Relaxed structures: I4/mcm Hf2Ge(211) on R-3m RbDyS2(0001)

2 cells of Hf2Ge(211) on 6 of RbDyS2(0001), with [01-1] along [1-210]; the film is strained by +0.1% and −4.3% in the plane and +1.2% along its normal. The learned potential PET-MAD placed the film on the substrate, for up to three pairs of terminations. DFT then relaxed up to 6 Å on each side of the interface, with the rest of the substrate held and the rest of the film rigid, and the same atoms of each slab alone.

The interface (18 Dy, 20 Ge, 40 Hf, 18 Rb and 36 S atoms), relaxed in r2SCAN+rVV10:
132
Lattice="-8.0826 0 0 -2.0206 -10.4996 0 0 0 50.4" pbc="T T F"
Rb -8.108 -7.015 6.563
Rb -2.047 -3.515 6.563
Rb -4.067 -0.015 6.563
S -6.073 -8.171 8.613
S -2.018 -8.162 8.638
S -8.094 -4.671 8.613
S -4.039 -4.662 8.638
S -6.06 -1.163 8.638
S -2.032 -1.171 8.613
Dy -8.106 -9.344 10.116
Dy -4.03 -9.327 10.074
Dy -6.051 -5.827 10.074
Dy -2.044 -5.844 10.116
Dy -8.072 -2.328 10.074
Dy -4.064 -2.344 10.116
S -6.051 -10.49 11.583
S -8.071 -6.99 11.583
S -4.058 -7.006 11.582
S -6.079 -3.507 11.582
S -2.01 -3.49 11.583
S -0.017 -0.007 11.582
Rb -6.062 -8.166 13.892
Rb -2.021 -8.166 13.892
Rb -8.083 -4.667 13.892
Rb -4.041 -4.667 13.892
Rb -6.062 -1.167 13.892
Rb -2.021 -1.167 13.892
S -8.083 -9.333 16.225
S -4.041 -9.333 16.225
S -6.062 -5.833 16.225
S -2.021 -5.833 16.225
S -8.083 -2.333 16.225
S -4.041 -2.333 16.225
Dy -8.083 -7 17.697
Dy -4.041 -7 17.697
Dy -6.062 -3.5 17.697
Dy -2.021 -3.5 17.697
Dy -4.041 0 17.697
Dy 0 0 17.697
S -6.062 -8.166 19.168
S -2.021 -8.166 19.168
S -8.083 -4.667 19.168
S -4.041 -4.667 19.168
S -6.062 -1.167 19.168
S -2.021 -1.167 19.168
Rb -8.083 -9.333 21.501
Rb -4.041 -9.333 21.501
Rb -6.062 -5.833 21.501
Rb -2.021 -5.833 21.501
Rb -8.083 -2.333 21.501
Rb -4.041 -2.333 21.501
S -2.017 -10.486 23.823
S -8.102 -7.003 23.822
S -4.029 -6.995 23.82
S -6.061 -3.488 23.82
S -2.027 -3.504 23.811
S -4.064 -0.003 23.814
Dy -6.051 -8.157 25.286
Dy -2.043 -8.17 25.344
Dy -8.074 -4.651 25.297
Dy -4.054 -4.671 25.314
Dy -6.097 -1.171 25.33
Dy -2.016 -1.153 25.288
S -4.063 -9.339 26.745
S -6.058 -5.826 26.724
S -4.051 -2.323 26.726
S -8.079 -9.316 26.766
S -2.011 -5.821 26.775
S -8.112 -2.333 26.764
Rb -7.969 -6.95 28.875
Rb -2.143 -3.476 28.894
Rb -4.061 -0.024 28.875
Ge -5.904 -8.181 31.834
Ge -4.896 -2.915 31.819
Hf -1.993 -5.979 32.398
Hf -0.968 -0.705 32.373
Hf -8.529 -8.924 32.635
Hf -7.521 -3.667 32.609
Hf -4.981 -5.488 32.728
Hf -3.959 -0.244 32.771
Hf -3.517 -8.347 33.098
Hf -2.497 -3.091 33.089
Ge -7.481 -6.42 33.155
Ge -6.465 -1.169 33.154
Ge -1.96 -10.061 34.63
Ge -0.947 -4.808 34.626
Hf -6.023 -8.112 34.816
Hf -5.008 -2.861 34.811
Hf -3.486 -5.75 35.182
Hf -2.467 -0.501 35.193
Hf -9.07 -7.503 35.294
Hf -8.055 -2.256 35.289
Hf -7.55 -10.403 35.62
Hf -6.538 -5.151 35.614
Ge -3.509 -8.458 35.909
Ge -2.497 -3.21 35.905
Ge -5.06 -6.878 37.198
Ge -4.05 -1.628 37.198
Hf -2.02 -10.184 37.44
Hf -1.01 -4.934 37.44
Hf -7.583 -7.803 37.767
Hf -6.573 -2.553 37.767
Hf -5.078 -9.587 37.921
Hf -4.068 -4.337 37.921
Hf -2.564 -7.208 38.247
Hf -1.554 -1.959 38.247
Ge -6.593 -5.264 38.488
Ge -5.582 -0.014 38.488
Ge -9.154 -8.939 39.78
Ge -8.144 -3.689 39.78
Hf -5.105 -6.983 40.066
Hf -4.095 -1.733 40.066
Hf -3.602 -9.875 40.386
Hf -2.591 -4.625 40.386
Hf -8.161 -6.402 40.508
Hf -7.151 -1.152 40.508
Hf -6.636 -9.264 40.849
Hf -5.625 -4.015 40.849
Ge -2.61 -7.332 41.059
Ge -1.599 -2.082 41.059
Ge -4.182 -5.725 42.531
Ge -3.171 -0.475 42.531
Hf -9.143 -9.074 42.599
Hf -8.132 -3.824 42.599
Hf -6.681 -6.668 42.934
Hf -5.671 -1.419 42.934
Hf -4.135 -8.496 43.043
Hf -3.124 -3.246 43.043
Hf -1.611 -6.152 43.328
Hf -0.601 -0.902 43.328
Ge -6.719 -9.274 43.846
Ge -5.709 -4.025 43.846

The strained slab of I4/mcm Hf2Ge(211) alone (20 Ge and 40 Hf atoms), relaxed in r2SCAN+rVV10:
60
Lattice="-8.0826 0 0 -2.0206 -10.4996 0 0 0 25.6" pbc="T T F"
Ge -5.91 -8.162 6.788
Ge -4.9 -2.912 6.788
Hf -1.989 -5.964 7.327
Hf -0.979 -0.714 7.327
Hf -8.534 -8.916 7.573
Hf -7.524 -3.667 7.573
Hf -4.983 -5.485 7.697
Hf -3.973 -0.235 7.697
Hf -3.519 -8.338 8.058
Ge -7.48 -6.421 8.121
Hf -2.509 -3.088 8.058
Ge -6.47 -1.171 8.121
Ge -1.964 -10.06 9.582
Ge -0.954 -4.81 9.582
Hf -6.024 -8.113 9.777
Hf -5.014 -2.863 9.777
Hf -3.488 -5.751 10.141
Hf -2.477 -0.501 10.141
Hf -9.07 -7.505 10.248
Hf -8.06 -2.255 10.248
Hf -7.554 -10.402 10.578
Hf -6.543 -5.152 10.578
Ge -3.511 -8.461 10.865
Ge -2.5 -3.211 10.865
Ge -5.063 -6.879 12.156
Ge -4.053 -1.629 12.156
Hf -2.023 -10.185 12.397
Hf -1.013 -4.935 12.397
Hf -7.586 -7.804 12.725
Hf -6.576 -2.554 12.725
Hf -5.081 -9.588 12.879
Hf -4.071 -4.338 12.879
Hf -2.567 -7.209 13.205
Hf -1.557 -1.96 13.205
Ge -6.596 -5.265 13.446
Ge -5.585 -0.015 13.446
Ge -9.157 -8.94 14.738
Ge -8.147 -3.69 14.738
Hf -5.109 -6.984 15.024
Hf -4.098 -1.734 15.024
Hf -3.605 -9.876 15.344
Hf -2.595 -4.626 15.344
Hf -8.164 -6.403 15.466
Hf -7.154 -1.153 15.466
Hf -6.639 -9.265 15.806
Hf -5.629 -4.016 15.806
Ge -2.613 -7.333 16.017
Ge -1.603 -2.083 16.017
Ge -4.185 -5.725 17.489
Ge -3.175 -0.476 17.489
Hf -9.146 -9.075 17.557
Hf -8.136 -3.825 17.557
Hf -6.685 -6.669 17.892
Hf -5.674 -1.419 17.892
Hf -4.138 -8.497 18.001
Hf -3.128 -3.247 18.001
Hf -1.614 -6.153 18.286
Hf -0.604 -0.903 18.286
Ge -6.722 -9.275 18.803
Ge -5.712 -4.026 18.803
